Relaxed crystal structures

K2AsH (Cmcm), relaxed in r2SCAN+rVV10:
{"group": "Cmcm", "cell": {"a": 8.083, "b": 7.528, "c": 8.077}, "sites": [["K", "8e", 0.2483, 0, 0], ["As", "4c", 0, 0.2548, 0.25], ["H", "4c", 0, 0.0499, 0.25]]}

KZn4As3 (P4/mmm), relaxed in r2SCAN+rVV10:
{"group": "P4/mmm", "cell": {"a": 4.103, "c": 10.119}, "sites": [["K", "1a", 0, 0, 0], ["Zn", "4i", 0, 0.5, 0.3377], ["As", "1b", 0, 0, 0.5], ["As", "2h", 0.5, 0.5, 0.1998]]}
